Relaxed crystal structures

SrGa2(SeO3)4 (P-1), relaxed in HSE06:
{"group": "P-1", "cell": {"a": 5.147, "b": 6.951, "c": 14.908, "alpha": 86.06, "beta": 89.07, "gamma": 84.46}, "sites": [["Sr", "2i", 0.0736, 0.0052, 0.2504], ["Ga", "1a", 0, 0, 0], ["Ga", "1b", 0, 0, 0.5], ["Ga", "2i", 0.4651, 0.4971, 0.2495], ["Se", "2i", 0.0365, 0.5598, 0.6214], ["Se", "2i", 0.0352, 0.4411, 0.8797], ["Se", "2i", 0.4623, 0.1973, 0.5858], ["Se", "2i", 0.484, 0.1961, 0.0837], ["O", "2i", 0.0045, 0.278, 0.9668], ["O", "2i", 0.0705, 0.7187, 0.533], ["O", "2i", 0.1213, 0.6512, 0.2059], ["O", "2i", 0.1952, 0.6524, 0.7064], ["O", "2i", 0.2028, 0.0664, 0.6042], ["O", "2i", 0.2194, 0.926, 0.8938], ["O", "2i", 0.2803, 0.3852, 0.3511], ["O", "2i", 0.2952, -0.0142, 0.4163], ["O", "2i", 0.2981, 1.0077, 0.081], ["O", "2i", 0.3565, 0.3964, 0.8544], ["O", "2i", 0.3953, 0.2554, 0.1898], ["O", "2i", 0.4948, 0.7481, 0.3066]]}

Sr3HgGa8(SeO3)16 (P1), relaxed in HSE06:
{"group": "P1", "cell": {"a": 8.244, "b": 15.691, "c": 8.984, "alpha": 80.83, "beta": 106.28, "gamma": 77.55}, "sites": [["Hg", "1a", 0.1193, 0.7496, 0.1266], ["Sr", "1a", 0.347, 0.2502, 0.3408], ["Sr", "1a", 0.6537, 0.75, 0.6484], ["Sr", "1a", 0.8463, 0.2501, 0.8373], ["Ga", "1a", -0.0072, 0.0017, 0.0038], ["Ga", "1a", 0.2682, 0.5012, 0.2441], ["Ga", "1a", 0.1202, 0.7511, 0.6075], ["Ga", "1a", 0.3884, 0.2491, 0.89], ["Ga", "1a", 0.4974, -0.0008, 0.5], ["Ga", "1a", 0.7516, 0.5, 0.7514], ["Ga", "1a", 0.657, 0.7437, 0.1225], ["Ga", "1a", 0.8917, 0.2492, 0.3929], ["Se", "1a", 0.0484, 0.3786, 0.6055], ["Se", "1a", 0.457, 0.6221, 0.9003], ["Se", "1a", 0.2325, 0.1175, 0.6785], ["Se", "1a", 0.2533, 0.8729, 0.8422], ["Se", "1a", 0.4308, 0.4117, 0.6229], ["Se", "1a", 0.0731, 0.587, 0.868], ["Se", "1a", 0.1864, 0.914, 0.3834], ["Se", "1a", 0.31, 0.0853, 0.1174], ["Se", "1a", 0.5556, 0.3774, 0.1008], ["Se", "1a", 0.9826, 0.6181, 0.3998], ["Se", "1a", 0.7309, 0.1234, 0.1769], ["Se", "1a", 0.7787, 0.8829, 0.325], ["Se", "1a", 0.9391, 0.4144, 0.1274], ["Se", "1a", 0.5872, 0.5894, 0.372], ["Se", "1a", 0.6785, 0.9137, 0.8819], ["Se", "1a", 0.8114, 0.0836, 0.6195], ["O", "1a", 0.3438, 0.0302, 0.6274], ["O", "1a", 0.1409, 0.9661, 0.8761], ["O", "1a", 0.9417, 0.468, 0.6549], ["O", "1a", 0.5631, 0.5348, 0.8459], ["O", "1a", 0.848, 0.793, 0.4848], ["O", "1a", 0.6583, 0.207, 0.0062], ["O", "1a", 0.1228, 0.2948, 0.7756], ["O", "1a", 0.3864, 0.7088, 0.7345], ["O", "1a", 0.3924, 0.3995, 0.4334], ["O", "1a", 0.1263, 0.6003, 0.0574], ["O", "1a", 0.0906, 0.108, 0.0213], ["O", "1a", 0.4063, 0.8937, 0.4774], ["O", "1a", 0.1475, 0.6431, 0.5255], ["O", "1a", 0.3816, 0.3524, 0.9827], ["O", "1a", 0.8605, 0.5874, 0.8376], ["O", "1a", 0.6454, 0.4105, 0.6702], ["O", "1a", 0.1815, 0.9245, 0.1923], ["O", "1a", 0.3153, 0.082, 0.3084], ["O", "1a", 0.4, 0.1432, 0.8052], ["O", "1a", 0.0957, 0.8574, 0.6893], ["O", "1a", 0.1723, 0.8063, 0.4192], ["O", "1a", 0.3328, 0.1916, 0.0787], ["O", "1a", 0.0316, 0.6954, 0.773], ["O", "1a", 0.4632, 0.3026, 0.711], ["O", "1a", 0.8355, 0.035, 0.1241], ["O", "1a", 0.6525, 0.965, 0.3745], ["O", "1a", 0.4529, 0.4678, 0.1506], ["O", "1a", 0.0867, 0.5302, 0.3487], ["O", "1a", 0.2909, 0.787, 1.0017], ["O", "1a", 0.1611, 0.2033, 0.5112], ["O", "1a", 0.6247, 0.294, 0.2715], ["O", "1a", 0.9187, 0.7043, 0.2262], ["O", "1a", 0.8826, 0.3984, 0.9398], ["O", "1a", 0.6241, 0.6002, 0.5625], ["O", "1a", 0.5926, 0.1048, 0.5219], ["O", "1a", 0.8952, 0.8963, 0.9826], ["O", "1a", 0.6293, 0.6467, 0.0235], ["O", "1a", 0.8769, 0.35, 0.4918], ["O", "1a", 0.3706, 0.5957, 0.3172], ["O", "1a", 0.1519, 0.4136, 0.1585], ["O", "1a", 0.6824, 0.918, 0.6931], ["O", "1a", 0.8111, 0.0827, 0.8083], ["O", "1a", 0.9043, 0.1477, 0.2977], ["O", "1a", 0.6233, 0.8552, 0.1849], ["O", "1a", 0.6698, 0.8042, 0.9197], ["O", "1a", 0.8314, 0.1901, 0.5772], ["O", "1a", 0.5814, 0.6969, 0.2962], ["O", "1a", 0.9791, 0.3066, 0.2268]]}

SrGa2(SeO3)4 (P-1), no spin, relaxed in HSE06:
{"group": "P-1", "cell": {"a": 5.148, "b": 6.95, "c": 14.907, "alpha": 86.05, "beta": 89.07, "gamma": 84.46}, "sites": [["Sr", "2i", 0.0737, 0.0052, 0.2504], ["Ga", "1a", 0, 0, 0], ["Ga", "1b", 0, 0, 0.5], ["Ga", "2i", 0.4651, 0.4971, 0.2495], ["Se", "2i", 0.0353, 0.4411, 0.8796], ["Se", "2i", 0.0364, 0.5598, 0.6214], ["Se", "2i", 0.4623, 0.1974, 0.5857], ["Se", "2i", 0.484, 0.1961, 0.0837], ["O", "2i", 0.0044, 0.2781, 0.9668], ["O", "2i", 0.0706, 0.7187, 0.533], ["O", "2i", 0.1213, 0.6512, 0.2059], ["O", "2i", 0.1951, 0.6524, 0.7064], ["O", "2i", 0.2029, 0.0664, 0.6042], ["O", "2i", 0.2195, 0.9261, 0.8938], ["O", "2i", 0.2803, 0.385, 0.3511], ["O", "2i", 0.2951, 0.9857, 0.4163], ["O", "2i", 0.298, 0.0078, 0.0811], ["O", "2i", 0.3565, 0.3962, 0.8544], ["O", "2i", 0.3953, 0.2555, 0.1898], ["O", "2i", 0.4947, 0.748, 0.3067]]}

Sr3HgGa8(SeO3)16 (P1), relaxed in HSEsol:
{"group": "P1", "cell": {"a": 8.068, "b": 15.413, "c": 8.908, "alpha": 81.01, "beta": 106.25, "gamma": 77.01}, "sites": [["Hg", "1a", 0.151, 0.7508, 0.1566], ["Sr", "1a", 0.3423, 0.2517, 0.338], ["Sr", "1a", 0.6588, 0.7495, 0.6582], ["Sr", "1a", 0.8422, 0.2502, 0.8347], ["Ga", "1a", -0.0018, -0.001, 0.0002], ["Ga", "1a", 0.2529, 0.5045, 0.2466], ["Ga", "1a", 0.1136, 0.7483, 0.604], ["Ga", "1a", 0.3898, 0.2496, 0.8928], ["Ga", "1a", 0.4983, -0.0011, 0.5002], ["Ga", "1a", 0.7494, 0.4998, 0.7528], ["Ga", "1a", 0.6176, 0.7496, 0.111], ["Ga", "1a", 0.8913, 0.25, 0.3941], ["Se", "1a", 0.0498, 0.38, 0.6058], ["Se", "1a", 0.4475, 0.6206, 0.8992], ["Se", "1a", 0.2319, 0.1179, 0.682], ["Se", "1a", 0.2633, 0.875, 0.8267], ["Se", "1a", 0.4242, 0.4137, 0.622], ["Se", "1a", 0.0723, 0.5878, 0.8773], ["Se", "1a", 0.187, 0.9124, 0.3787], ["Se", "1a", 0.3143, 0.0838, 0.1182], ["Se", "1a", 0.5533, 0.3805, 0.1038], ["Se", "1a", 0.9574, 0.6214, 0.3936], ["Se", "1a", 0.733, 0.121, 0.1797], ["Se", "1a", 0.7731, 0.8818, 0.3187], ["Se", "1a", 0.9287, 0.4161, 0.123], ["Se", "1a", 0.577, 0.5911, 0.3777], ["Se", "1a", 0.6846, 0.9135, 0.8832], ["Se", "1a", 0.8125, 0.0825, 0.618], ["O", "1a", 0.3426, 0.0284, 0.6285], ["O", "1a", 0.1503, 0.9668, 0.8715], ["O", "1a", 0.9433, 0.4708, 0.6583], ["O", "1a", 0.5557, 0.5303, 0.8469], ["O", "1a", 0.8411, 0.7927, 0.4826], ["O", "1a", 0.6616, 0.2068, 0.0098], ["O", "1a", 0.1224, 0.2942, 0.7759], ["O", "1a", 0.3813, 0.7072, 0.7306], ["O", "1a", 0.3776, 0.3993, 0.4323], ["O", "1a", 0.1247, 0.6098, 0.0625], ["O", "1a", 0.0915, 0.1067, 0.0181], ["O", "1a", 0.4092, 0.8911, 0.4788], ["O", "1a", 0.1338, 0.6409, 0.5221], ["O", "1a", 0.3783, 0.3558, 0.9824], ["O", "1a", 0.8584, 0.5847, 0.8524], ["O", "1a", 0.6404, 0.4143, 0.6569], ["O", "1a", 0.1905, 0.9189, 0.1892], ["O", "1a", 0.3105, 0.0803, 0.3078], ["O", "1a", 0.405, 0.141, 0.8106], ["O", "1a", 0.0939, 0.8561, 0.6867], ["O", "1a", 0.1708, 0.8029, 0.4119], ["O", "1a", 0.3332, 0.1924, 0.081], ["O", "1a", 0.0208, 0.6961, 0.7699], ["O", "1a", 0.4682, 0.3027, 0.7162], ["O", "1a", 0.8419, 0.0314, 0.1258], ["O", "1a", 0.6572, 0.9682, 0.3745], ["O", "1a", 0.4466, 0.4719, 0.1554], ["O", "1a", 0.0617, 0.5302, 0.3414], ["O", "1a", 0.3236, 0.789, 0.9971], ["O", "1a", 0.163, 0.2048, 0.514], ["O", "1a", 0.6224, 0.2945, 0.2735], ["O", "1a", 0.895, 0.708, 0.2248], ["O", "1a", 0.8748, 0.395, 0.9376], ["O", "1a", 0.6229, 0.6039, 0.5682], ["O", "1a", 0.5891, 0.1062, 0.5203], ["O", "1a", 0.9083, 0.89, 0.9841], ["O", "1a", 0.6225, 0.6438, 0.0251], ["O", "1a", 0.8738, 0.3535, 0.4896], ["O", "1a", 0.3565, 0.596, 0.3332], ["O", "1a", 0.1422, 0.4191, 0.1471], ["O", "1a", 0.6885, 0.9175, 0.6933], ["O", "1a", 0.81, 0.0799, 0.8078], ["O", "1a", 0.9082, 0.1446, 0.304], ["O", "1a", 0.6023, 0.8603, 0.183], ["O", "1a", 0.6629, 0.8055, 0.9183], ["O", "1a", 0.8317, 0.1907, 0.5789], ["O", "1a", 0.5505, 0.7011, 0.2923], ["O", "1a", 0.9807, 0.3068, 0.2292]]}

Sr3Ga8Sn(SeO3)16 (P1), relaxed in HSE06:
{"group": "P1", "cell": {"a": 8.25, "b": 15.725, "c": 9.034, "alpha": 81.31, "beta": 106.91, "gamma": 76.96}, "sites": [["Sn", "1a", 0.1818, 0.7599, 0.1587], ["Sr", "1a", 0.3403, 0.2509, 0.3336], ["Sr", "1a", 0.6631, 0.7488, 0.671], ["Sr", "1a", 0.8399, 0.2515, 0.8345], ["Ga", "1a", -0.0021, 0.0017, -0.0016], ["Ga", "1a", 0.2487, 0.4999, 0.25], ["Ga", "1a", 0.1062, 0.7498, 0.6065], ["Ga", "1a", 0.3921, 0.2495, 0.8934], ["Ga", "1a", 0.5008, 0.0002, 0.4998], ["Ga", "1a", 0.75, 0.5004, 0.7499], ["Ga", "1a", 0.6125, 0.75, 0.109], ["Ga", "1a", 0.8915, 0.2497, 0.3932], ["Se", "1a", 0.0495, 0.3783, 0.6088], ["Se", "1a", 0.4494, 0.622, 0.8909], ["Se", "1a", 0.2374, 0.121, 0.6772], ["Se", "1a", 0.2586, 0.8806, 0.8195], ["Se", "1a", 0.4253, 0.4146, 0.6218], ["Se", "1a", 0.0757, 0.5847, 0.8776], ["Se", "1a", 0.1875, 0.9165, 0.3827], ["Se", "1a", 0.3149, 0.0832, 0.1175], ["Se", "1a", 0.549, 0.3778, 0.1088], ["Se", "1a", 0.9505, 0.6203, 0.3934], ["Se", "1a", 0.7379, 0.1204, 0.1786], ["Se", "1a", 0.7619, 0.8786, 0.3226], ["Se", "1a", 0.925, 0.414, 0.123], ["Se", "1a", 0.5727, 0.585, 0.3784], ["Se", "1a", 0.6855, 0.9179, 0.882], ["Se", "1a", 0.8135, 0.0846, 0.6172], ["O", "1a", 0.3461, 0.0333, 0.6242], ["O", "1a", 0.1532, 0.9682, 0.8738], ["O", "1a", 0.9425, 0.4662, 0.6618], ["O", "1a", 0.5567, 0.5343, 0.8376], ["O", "1a", 0.8373, 0.7946, 0.4916], ["O", "1a", 0.6631, 0.2052, 0.0108], ["O", "1a", 0.1259, 0.2932, 0.7768], ["O", "1a", 0.3715, 0.7075, 0.7236], ["O", "1a", 0.3699, 0.3944, 0.4373], ["O", "1a", 0.1327, 0.6017, 0.0637], ["O", "1a", 0.0942, 0.1057, 0.0201], ["O", "1a", 0.4075, 0.894, 0.4797], ["O", "1a", 0.1212, 0.6494, 0.5082], ["O", "1a", 0.3769, 0.3494, 0.9944], ["O", "1a", 0.8637, 0.5829, 0.8497], ["O", "1a", 0.6367, 0.4172, 0.6503], ["O", "1a", 0.1862, 0.9164, 0.1925], ["O", "1a", 0.315, 0.0802, 0.3061], ["O", "1a", 0.4083, 0.1461, 0.8015], ["O", "1a", 0.0887, 0.8545, 0.6982], ["O", "1a", 0.1656, 0.8116, 0.424], ["O", "1a", 0.3357, 0.1889, 0.079], ["O", "1a", 0.0262, 0.6927, 0.7756], ["O", "1a", 0.4759, 0.3074, 0.7274], ["O", "1a", 0.8486, 0.0329, 0.1261], ["O", "1a", 0.6546, 0.9668, 0.3754], ["O", "1a", 0.4434, 0.4658, 0.1622], ["O", "1a", 0.0574, 0.5326, 0.3393], ["O", "1a", 0.3344, 0.7966, 0.9919], ["O", "1a", 0.1625, 0.2058, 0.5095], ["O", "1a", 0.6262, 0.293, 0.2771], ["O", "1a", 0.8669, 0.7051, 0.2261], ["O", "1a", 0.8693, 0.3963, 0.9365], ["O", "1a", 0.6315, 0.6053, 0.5629], ["O", "1a", 0.5933, 0.1065, 0.5191], ["O", "1a", 0.9063, 0.8964, 0.9769], ["O", "1a", 0.6201, 0.6515, 0.0047], ["O", "1a", 0.878, 0.3506, 0.4922], ["O", "1a", 0.3682, 0.577, 0.3602], ["O", "1a", 0.1367, 0.4154, 0.1525], ["O", "1a", 0.6839, 0.9192, 0.6934], ["O", "1a", 0.8135, 0.0825, 0.8057], ["O", "1a", 0.9081, 0.1454, 0.3038], ["O", "1a", 0.5893, 0.853, 0.2012], ["O", "1a", 0.6625, 0.8126, 0.9222], ["O", "1a", 0.8348, 0.1902, 0.5788], ["O", "1a", 0.5129, 0.6932, 0.2695], ["O", "1a", 0.9722, 0.3062, 0.2239]]}

Sr3CdGa8(SeO3)16 (P1), relaxed in HSE06:
{"group": "P1", "cell": {"a": 8.252, "b": 15.571, "c": 8.994, "alpha": 81.07, "beta": 106.57, "gamma": 77.29}, "sites": [["Cd", "1a", 0.1427, 0.7517, 0.1547], ["Sr", "1a", 0.345, 0.2517, 0.341], ["Sr", "1a", 0.6584, 0.7498, 0.6527], ["Sr", "1a", 0.8457, 0.2496, 0.836], ["Ga", "1a", -0.0018, -0.0009, -0.0001], ["Ga", "1a", 0.2586, 0.5054, 0.2436], ["Ga", "1a", 0.1182, 0.7496, 0.6053], ["Ga", "1a", 0.3895, 0.2494, 0.8913], ["Ga", "1a", 0.4973, -0.0011, 0.501], ["Ga", "1a", 0.7498, 0.5002, 0.7528], ["Ga", "1a", 0.6537, 0.7441, 0.1215], ["Ga", "1a", 0.8919, 0.2496, 0.3936], ["Se", "1a", 0.0477, 0.3794, 0.6078], ["Se", "1a", 0.4528, 0.6223, 0.899], ["Se", "1a", 0.2335, 0.1169, 0.6794], ["Se", "1a", 0.2567, 0.8713, 0.8372], ["Se", "1a", 0.4282, 0.4132, 0.623], ["Se", "1a", 0.0705, 0.589, 0.8732], ["Se", "1a", 0.1886, 0.9115, 0.3788], ["Se", "1a", 0.3129, 0.0846, 0.118], ["Se", "1a", 0.5534, 0.3803, 0.1039], ["Se", "1a", 0.9734, 0.6185, 0.3994], ["Se", "1a", 0.7347, 0.1218, 0.1751], ["Se", "1a", 0.7762, 0.8833, 0.3236], ["Se", "1a", 0.9352, 0.4161, 0.1262], ["Se", "1a", 0.5785, 0.5926, 0.3722], ["Se", "1a", 0.6862, 0.9118, 0.8843], ["Se", "1a", 0.8111, 0.0823, 0.6179], ["O", "1a", 0.3451, 0.0289, 0.6277], ["O", "1a", 0.1424, 0.9657, 0.8709], ["O", "1a", 0.9401, 0.4692, 0.6579], ["O", "1a", 0.5607, 0.5337, 0.8464], ["O", "1a", 0.846, 0.7925, 0.4822], ["O", "1a", 0.6597, 0.2068, 0.0056], ["O", "1a", 0.1237, 0.2948, 0.7777], ["O", "1a", 0.3848, 0.7084, 0.7319], ["O", "1a", 0.3869, 0.4023, 0.4324], ["O", "1a", 0.1214, 0.6082, 0.0591], ["O", "1a", 0.0937, 0.1069, 0.0196], ["O", "1a", 0.4074, 0.8913, 0.4766], ["O", "1a", 0.1431, 0.6414, 0.5252], ["O", "1a", 0.3821, 0.3542, 0.9831], ["O", "1a", 0.8583, 0.5876, 0.8431], ["O", "1a", 0.6431, 0.4112, 0.6678], ["O", "1a", 0.1873, 0.9191, 0.1889], ["O", "1a", 0.3138, 0.081, 0.3079], ["O", "1a", 0.4016, 0.1424, 0.8072], ["O", "1a", 0.0977, 0.8582, 0.6792], ["O", "1a", 0.1718, 0.8028, 0.4097], ["O", "1a", 0.3353, 0.1917, 0.0809], ["O", "1a", 0.0247, 0.6964, 0.7687], ["O", "1a", 0.4611, 0.3032, 0.7101], ["O", "1a", 0.8434, 0.0333, 0.1228], ["O", "1a", 0.6516, 0.9659, 0.3751], ["O", "1a", 0.4466, 0.471, 0.1532], ["O", "1a", 0.0774, 0.5296, 0.347], ["O", "1a", 0.2897, 0.7858, 0.9932], ["O", "1a", 0.1618, 0.2034, 0.5125], ["O", "1a", 0.6241, 0.2953, 0.273], ["O", "1a", 0.9117, 0.7043, 0.2288], ["O", "1a", 0.8787, 0.3971, 0.9405], ["O", "1a", 0.6197, 0.6022, 0.5634], ["O", "1a", 0.5911, 0.1053, 0.5218], ["O", "1a", 0.9053, 0.8901, 0.9849], ["O", "1a", 0.6252, 0.6456, 0.0254], ["O", "1a", 0.876, 0.3505, 0.4941], ["O", "1a", 0.3585, 0.6033, 0.316], ["O", "1a", 0.1465, 0.4175, 0.153], ["O", "1a", 0.6856, 0.9166, 0.694], ["O", "1a", 0.8123, 0.0807, 0.8073], ["O", "1a", 0.9058, 0.1475, 0.2974], ["O", "1a", 0.6187, 0.8573, 0.1821], ["O", "1a", 0.6696, 0.8033, 0.9196], ["O", "1a", 0.8326, 0.1892, 0.5773], ["O", "1a", 0.5728, 0.7001, 0.2952], ["O", "1a", 0.9812, 0.3081, 0.2304]]}

Sr3ZnGa8(SeO3)16 (P1), relaxed in HSE06:
{"group": "P1", "cell": {"a": 8.169, "b": 16.018, "c": 8.887, "alpha": 80.32, "beta": 105.41, "gamma": 75.97}, "sites": [["Zn", "1a", 0.2763, 0.7731, 0.2179], ["Sr", "1a", 0.3913, 0.2583, 0.4074], ["Sr", "1a", 0.6631, 0.7576, 0.6755], ["Sr", "1a", 0.8921, 0.255, 0.9057], ["Ga", "1a", -0.0046, -0.0018, -0.0032], ["Ga", "1a", 0.2359, 0.5057, 0.2448], ["Ga", "1a", 0.1252, 0.7439, 0.6251], ["Ga", "1a", 0.3696, 0.2504, 0.8737], ["Ga", "1a", 0.4996, 0.0006, 0.5009], ["Ga", "1a", 0.7414, 0.4997, 0.7483], ["Ga", "1a", 0.6378, 0.7488, 0.1266], ["Ga", "1a", 0.8703, 0.2499, 0.3731], ["Se", "1a", 0.0213, 0.3783, 0.5799], ["Se", "1a", 0.4646, 0.6226, 0.9182], ["Se", "1a", 0.2173, 0.122, 0.6646], ["Se", "1a", 0.2697, 0.8733, 0.8343], ["Se", "1a", 0.4267, 0.4169, 0.635], ["Se", "1a", 0.0595, 0.5822, 0.8607], ["Se", "1a", 0.1911, 0.9098, 0.3886], ["Se", "1a", 0.3154, 0.0845, 0.1139], ["Se", "1a", 0.5212, 0.3799, 0.0825], ["Se", "1a", 0.965, 0.6218, 0.4157], ["Se", "1a", 0.7169, 0.1213, 0.1646], ["Se", "1a", 0.7782, 0.8773, 0.331], ["Se", "1a", 0.9309, 0.4139, 0.1352], ["Se", "1a", 0.548, 0.5894, 0.3623], ["Se", "1a", 0.6862, 0.9166, 0.8906], ["Se", "1a", 0.8134, 0.0867, 0.6139], ["O", "1a", 0.3302, 0.0328, 0.6185], ["O", "1a", 0.1567, 0.9636, 0.8751], ["O", "1a", 0.9054, 0.4656, 0.627], ["O", "1a", 0.5776, 0.5341, 0.8711], ["O", "1a", 0.8545, 0.7936, 0.5037], ["O", "1a", 0.6412, 0.2045, -0.0094], ["O", "1a", 0.0978, 0.2949, 0.7543], ["O", "1a", 0.3923, 0.7056, 0.744], ["O", "1a", 0.4219, 0.4228, 0.4418], ["O", "1a", 0.0539, 0.5761, 0.049], ["O", "1a", 0.0956, 0.0973, 0.0246], ["O", "1a", 0.4087, 0.8945, 0.4822], ["O", "1a", 0.1416, 0.645, 0.5315], ["O", "1a", 0.3529, 0.3539, 0.9606], ["O", "1a", 0.838, 0.5985, 0.7683], ["O", "1a", 0.6477, 0.3973, 0.7279], ["O", "1a", 0.1907, 0.9123, 0.1954], ["O", "1a", 0.3175, 0.0784, 0.3052], ["O", "1a", 0.3886, 0.1492, 0.7793], ["O", "1a", 0.1042, 0.8503, 0.703], ["O", "1a", 0.1947, 0.8008, 0.4243], ["O", "1a", 0.3043, 0.1935, 0.0588], ["O", "1a", 0.0498, 0.6905, 0.802], ["O", "1a", 0.4222, 0.3095, 0.6797], ["O", "1a", 0.8351, 0.0325, 0.121], ["O", "1a", 0.6657, 0.9644, 0.3817], ["O", "1a", 0.4076, 0.468, 0.131], ["O", "1a", 0.0738, 0.5326, 0.367], ["O", "1a", 0.3402, 0.7922, 1.0138], ["O", "1a", 0.1416, 0.2046, 0.4901], ["O", "1a", 0.5967, 0.296, 0.2551], ["O", "1a", 0.8897, 0.704, 0.2437], ["O", "1a", 0.9243, 0.4158, 0.9426], ["O", "1a", 0.5542, 0.5801, 0.5539], ["O", "1a", 0.5929, 0.1015, 0.5225], ["O", "1a", 0.9052, 0.8966, 0.9807], ["O", "1a", 0.6366, 0.6493, 0.0338], ["O", "1a", 0.852, 0.353, 0.4588], ["O", "1a", 0.3266, 0.6122, 0.2663], ["O", "1a", 0.1505, 0.3966, 0.2271], ["O", "1a", 0.68, 0.919, 0.697], ["O", "1a", 0.816, 0.0824, 0.8049], ["O", "1a", 0.8864, 0.1481, 0.2821], ["O", "1a", 0.6052, 0.8526, 0.2113], ["O", "1a", 0.6718, 0.8105, 0.9328], ["O", "1a", 0.8059, 0.1951, 0.5596], ["O", "1a", 0.5426, 0.7, 0.3113], ["O", "1a", 0.9258, 0.3065, 0.1821]]}

Sr3MgGa8(SeO3)16 (P1), relaxed in HSE06:
{"group": "P1", "cell": {"a": 8.218, "b": 15.712, "c": 8.981, "alpha": 81.34, "beta": 106.66, "gamma": 76.8}, "sites": [["Mg", "1a", 0.2468, 0.7839, 0.1866], ["Sr", "1a", 0.3407, 0.2522, 0.3331], ["Sr", "1a", 0.6693, 0.7482, 0.6742], ["Sr", "1a", 0.8409, 0.2521, 0.8336], ["Ga", "1a", -0.0012, 0.001, -0.0056], ["Ga", "1a", 0.2448, 0.5026, 0.2486], ["Ga", "1a", 0.1092, 0.7463, 0.6045], ["Ga", "1a", 0.3933, 0.2494, 0.8936], ["Ga", "1a", 0.5011, 0, 0.5014], ["Ga", "1a", 0.7498, 0.5011, 0.7497], ["Ga", "1a", 0.615, 0.7498, 0.1084], ["Ga", "1a", 0.8922, 0.2498, 0.3929], ["Se", "1a", 0.0503, 0.3786, 0.6083], ["Se", "1a", 0.4462, 0.6216, 0.8918], ["Se", "1a", 0.2376, 0.1208, 0.6784], ["Se", "1a", 0.2604, 0.8785, 0.8178], ["Se", "1a", 0.4249, 0.4151, 0.6219], ["Se", "1a", 0.0754, 0.5859, 0.8799], ["Se", "1a", 0.1904, 0.9126, 0.3801], ["Se", "1a", 0.3163, 0.0827, 0.117], ["Se", "1a", 0.5493, 0.3788, 0.1087], ["Se", "1a", 0.9476, 0.6195, 0.3943], ["Se", "1a", 0.7404, 0.1192, 0.1789], ["Se", "1a", 0.7628, 0.8785, 0.3203], ["Se", "1a", 0.9247, 0.4144, 0.1227], ["Se", "1a", 0.5635, 0.5898, 0.3763], ["Se", "1a", 0.693, 0.9159, 0.8864], ["Se", "1a", 0.8129, 0.0845, 0.6153], ["O", "1a", 0.3456, 0.0319, 0.6257], ["O", "1a", 0.1478, 0.9682, 0.8635], ["O", "1a", 0.9427, 0.4673, 0.6605], ["O", "1a", 0.5564, 0.5336, 0.8403], ["O", "1a", 0.8402, 0.7939, 0.4887], ["O", "1a", 0.6653, 0.2041, 0.0107], ["O", "1a", 0.1266, 0.2937, 0.7774], ["O", "1a", 0.3731, 0.7068, 0.7235], ["O", "1a", 0.369, 0.396, 0.436], ["O", "1a", 0.1293, 0.6044, 0.0648], ["O", "1a", 0.0956, 0.1052, 0.0169], ["O", "1a", 0.4086, 0.8924, 0.4813], ["O", "1a", 0.1219, 0.6459, 0.5103], ["O", "1a", 0.3777, 0.3497, 0.9947], ["O", "1a", 0.8618, 0.5839, 0.8502], ["O", "1a", 0.6362, 0.4184, 0.6488], ["O", "1a", 0.1965, 0.9183, 0.1886], ["O", "1a", 0.3138, 0.0786, 0.3062], ["O", "1a", 0.4098, 0.1456, 0.8019], ["O", "1a", 0.0952, 0.8553, 0.6814], ["O", "1a", 0.1774, 0.8046, 0.4017], ["O", "1a", 0.3369, 0.1887, 0.0802], ["O", "1a", 0.0248, 0.6934, 0.7736], ["O", "1a", 0.4772, 0.3072, 0.7266], ["O", "1a", 0.8538, 0.0313, 0.1276], ["O", "1a", 0.6557, 0.9661, 0.3756], ["O", "1a", 0.4425, 0.4673, 0.1615], ["O", "1a", 0.0529, 0.531, 0.3397], ["O", "1a", 0.324, 0.7966, 0.9911], ["O", "1a", 0.1637, 0.2053, 0.5097], ["O", "1a", 0.6267, 0.2938, 0.2775], ["O", "1a", 0.8664, 0.7042, 0.2272], ["O", "1a", 0.8691, 0.3965, 0.9355], ["O", "1a", 0.628, 0.6069, 0.5633], ["O", "1a", 0.592, 0.1067, 0.5176], ["O", "1a", 0.9141, 0.8931, 0.9808], ["O", "1a", 0.6161, 0.6502, 0.0098], ["O", "1a", 0.8783, 0.3506, 0.4929], ["O", "1a", 0.3614, 0.5802, 0.3606], ["O", "1a", 0.1361, 0.4166, 0.1507], ["O", "1a", 0.6875, 0.9187, 0.6948], ["O", "1a", 0.812, 0.0818, 0.8048], ["O", "1a", 0.9098, 0.1448, 0.3043], ["O", "1a", 0.5878, 0.8534, 0.1994], ["O", "1a", 0.6647, 0.8112, 0.9231], ["O", "1a", 0.8342, 0.1902, 0.5784], ["O", "1a", 0.5015, 0.7002, 0.2719], ["O", "1a", 0.974, 0.3061, 0.2237]]}
